Relaxed surfaces of NaBeSb (P63/mmc)

Miller indices refer to the conventional cell with roughly a = 4.1 Å, c = 9.2 Å. A slab's termination, or an adsorbate's site, needn't be the most stable one. Unless it was free, the lattice is the bulk crystal's, which may come from another functional.

A (0001) slab (8 Be, 8 Na and 8 Sb atoms), relaxed in r2SCAN+rVV10:
24
Lattice="4.1467 0 0 0 7.1823 0 0 0 33.1445" pbc="T T F"
Na 0 7.121 7.831
Be 0 2.42 9.646
Sb 2.073 1.217 9.661
Sb 0 4.779 9.743
Be 2.073 5.968 9.784
Na 2.073 3.604 11.99
Na 0 7.171 11.994
Be 2.073 1.196 14.281
Sb 0 2.392 14.273
Be 0 4.788 14.282
Sb 2.073 5.984 14.293
Na 0 0.004 16.574
Na 2.073 3.587 16.571
Sb 2.073 1.2 18.872
Be 0 2.396 18.864
Sb 0 4.789 18.851
Be 2.073 5.985 18.862
Na 2.073 3.603 21.15
Na 0 7.169 21.154
Be 0 4.806 23.36
Sb 2.073 5.995 23.402
Be 2.073 1.172 23.499
Sb 0 2.375 23.483
Na 2.073 3.653 25.314

A (0001) slab (4 Be, 4 Na and 4 Sb atoms), relaxed in r2SCAN+rVV10 with the first 6 atoms held:
12
Lattice="4.1467 0 0 -2.0733 3.5911 0 0 0 30.8539" pbc="T T F"
Sb 2.073 1.197 11.991
Be 0 2.394 11.991
Na 0 0 14.282
Be 2.073 1.197 16.572
Sb 0 2.394 16.572
Na 0 0 18.863
Be 2.073 1.197 7.332
Sb 0 2.394 7.376
Na 0 0 9.599
Be 0 2.394 21.203
Sb 2.073 1.197 21.263
Na 0 0 23.484

A (11-24) slab (14 Be, 14 Na and 14 Sb atoms), relaxed in r2SCAN+rVV10:
42
Lattice="7.1823 0 0 0 12.3583 0 0 0 24.0429" pbc="T T F"
Sb 1.279 3.115 7.153
Sb 5.903 9.295 7.153
Na 0.113 6.039 7.386
Na 7.07 12.218 7.386
Be 6.343 2.694 7.79
Be 0.839 8.873 7.79
Be 2.241 1.708 8.841
Be 4.942 7.887 8.841
Sb 4.664 1.639 8.944
Na 3.513 4.695 8.93
Sb 2.519 7.819 8.944
Na 3.669 10.875 8.93
Sb 1.151 0.269 10.432
Sb 6.031 6.448 10.432
Be 5.937 0.302 10.488
Na 0.072 3.397 10.523
Be 1.246 6.481 10.488
Na 7.11 9.576 10.523
Na 3.591 2.005 12.021
Sb 2.454 5.095 12.021
Be 4.845 5.095 12.021
Na 3.591 8.184 12.021
Be 2.338 11.274 12.021
Sb 4.728 11.274 12.021
Na 7.11 0.613 13.52
Na 0.072 6.792 13.52
Be 1.246 3.708 13.555
Sb 6.031 3.741 13.611
Sb 1.151 9.92 13.611
Be 5.937 9.887 13.555
Sb 2.519 2.371 15.099
Na 3.513 5.494 15.113
Sb 4.664 8.55 15.099
Na 3.669 11.673 15.113
Be 4.942 2.302 15.202
Be 2.241 8.481 15.202
Be 0.839 1.316 16.252
Be 6.343 7.495 16.252
Na 0.113 4.15 16.657
Na 7.07 10.329 16.657
Sb 5.903 0.895 16.889
Sb 1.279 7.074 16.889
